Relaxed surfaces of Pt2Ge (I4/mmm)

Miller indices refer to the conventional cell with roughly a = 4.0 Å, c = 6.3 Å. A slab's termination, or an adsorbate's site, needn't be the most stable one. Unless it was free, the lattice is the bulk crystal's, which may come from another functional.

A (101) slab (3 Ge and 6 Pt atoms), relaxed in RPBE:
9
Lattice="4.0232 0 0 -2.0116 3.801 0 0 0 22.7541" pbc="T T F"
Pt 0 0.928 7.581
Ge 2.012 2.268 7.718
Pt 0 3.406 8.904
Pt 2.012 2.048 10.483
Ge 0 3.344 11.377
Pt 0 0.839 12.271
Pt 0 3.281 13.85
Ge 0 0.618 15.036
Pt 2.012 1.958 15.173

A (101) slab with CO added as an adsorbate (1 C, 9 Ge, 1 O and 18 Pt atoms), relaxed in RPBE with the first 15 atoms held:
29
Lattice="-6.0349 3.801 0 -6.0349 -3.801 0 0 0 22.7541" pbc="T T F"
Pt -6.035 -2.873 6.331
Pt -8.046 0.928 6.331
Pt -4.023 0.928 6.331
Ge -8.046 -1.533 6.468
Ge -4.023 -1.533 6.468
Ge -6.035 2.268 6.468
Pt -10.058 -0.395 7.654
Pt -6.035 -0.395 7.654
Pt -2.012 -0.395 7.654
Pt -8.046 -1.753 9.233
Pt -4.023 -1.753 9.233
Pt -6.035 2.048 9.233
Ge -10.058 -0.457 10.127
Ge -6.035 -0.457 10.127
Ge -2.012 -0.457 10.127
Pt -6.072 -2.974 10.997
Pt -8.01 0.827 10.997
Pt -4.023 0.864 11.013
Pt -5.878 -0.626 12.626
Pt -2.169 -0.626 12.626
Pt -10.058 -0.335 12.606
Ge -6.076 -3.144 13.692
Ge -8.005 0.656 13.693
Pt -8.091 -1.827 13.768
Pt -5.99 1.974 13.768
Ge -4.023 0.584 13.908
Pt -4.022 -1.867 14.522
C -4.023 -1.989 16.408
O -4.024 -2.053 17.563

A (101) slab (9 Ge and 18 Pt atoms), relaxed in RPBE with the first 15 atoms held:
27
Lattice="-6.0349 3.801 0 -6.0349 -3.801 0 0 0 22.7541" pbc="T T F"
Pt -6.035 -2.873 6.331
Pt -8.046 0.928 6.331
Pt -4.023 0.928 6.331
Ge -8.046 -1.533 6.468
Ge -4.023 -1.533 6.468
Ge -6.035 2.268 6.468
Pt -10.058 -0.395 7.654
Pt -6.035 -0.395 7.654
Pt -2.012 -0.395 7.654
Pt -8.046 -1.753 9.233
Pt -4.023 -1.753 9.233
Pt -6.035 2.048 9.233
Ge -10.058 -0.457 10.127
Ge -6.035 -0.457 10.127
Ge -2.012 -0.457 10.127
Pt -6.036 -2.965 11.025
Pt -8.045 0.836 11.025
Pt -4.023 0.838 11.024
Pt -10.058 -0.536 12.598
Pt -6.031 -0.541 12.597
Pt -2.015 -0.541 12.597
Ge -6.036 -3.212 13.813
Ge -8.046 0.589 13.813
Ge -4.023 0.587 13.822
Pt -8.047 -1.87 13.901
Pt -4.023 -1.87 13.916
Pt -6.034 1.932 13.901
